Relaxed point defects in LaIr2O6 (P-31m)

Each is one defect in a periodic cell, named by the atoms that it adds and removes. Nearby atoms may have rearranged, and its site needn't be the most stable one. Unless it was free, the lattice is the bulk crystal's, which may come from another functional.

One O vacancy (Ir16La8O47), relaxed in r2SCAN:
71
Lattice="0 0 -10.2248 -5.2637 9.117 10.2248 10.5274 0 10.2248" pbc="T T T"
O 0.87 1.494 -6.764
O 3.334 0 -6.457
O 1.632 2.901 -3.674
O 1.836 0 -3.625
Ir 2.567 1.521 -2.586
Ir -0.034 3.095 -2.6
O 0.693 4.602 -1.55
O 3.19 0 -1.462
O 8.662 0 -1.475
O 0.899 1.711 -1.535
O 3.558 2.868 -1.522
O -1.696 2.966 -1.529
La 0.076 0 -0.006
La 5.162 0 -0.039
La 2.558 4.495 0.011
O 1.625 2.632 1.37
O -0.689 4.506 1.392
O -3.639 6.485 1.37
O 7.048 0 1.527
O 4.282 1.616 1.537
O 6.884 2.911 1.463
O -0.982 7.501 1.537
Ir -0.023 2.934 2.446
Ir 2.612 1.335 2.535
Ir 7.813 1.525 2.517
Ir 5.195 3.104 2.513
Ir -0.069 6.013 2.513
Ir -2.651 7.782 2.535
O 8.835 2.871 3.534
O 3.539 2.998 3.515
O 0.714 4.438 3.483
O 5.978 4.679 3.483
O -1.725 6.119 3.515
O -4.393 7.623 3.461
O 8.491 0 3.578
O 6.176 1.763 3.637
O 0.913 7.354 3.637
La 5.376 0 5.092
La 10.427 0 5.13
La 7.836 4.508 5.057
La 2.572 4.609 5.057
O 7.232 0 6.642
O 4.262 1.607 6.615
O 9.53 1.716 6.581
O 6.904 2.833 6.591
O 4.539 4.498 6.551
O -0.725 4.619 6.551
O 1.641 6.284 6.591
O 4.266 7.401 6.581
O -1.002 7.51 6.615
Ir 5.233 2.99 7.644
Ir 5.23 6.021 7.625
Ir -0.03 6.127 7.644
Ir -2.697 7.596 7.639
Ir 7.903 1.528 7.693
Ir 2.639 7.589 7.693
O 6.217 1.654 8.736
O 5.957 4.515 8.674
O -1.706 6.249 8.703
O 3.568 6.151 8.696
O 6.163 7.406 8.69
O 0.954 7.463 8.736
La 7.821 4.622 10.236
O 9.468 1.595 11.622
O 4.574 4.611 11.617
O 4.204 7.522 11.622
O 1.62 6.206 11.688
Ir 5.241 6.183 12.671
Ir 2.549 7.592 12.742
O 3.572 6.246 13.759
O 6.896 6.215 16.775
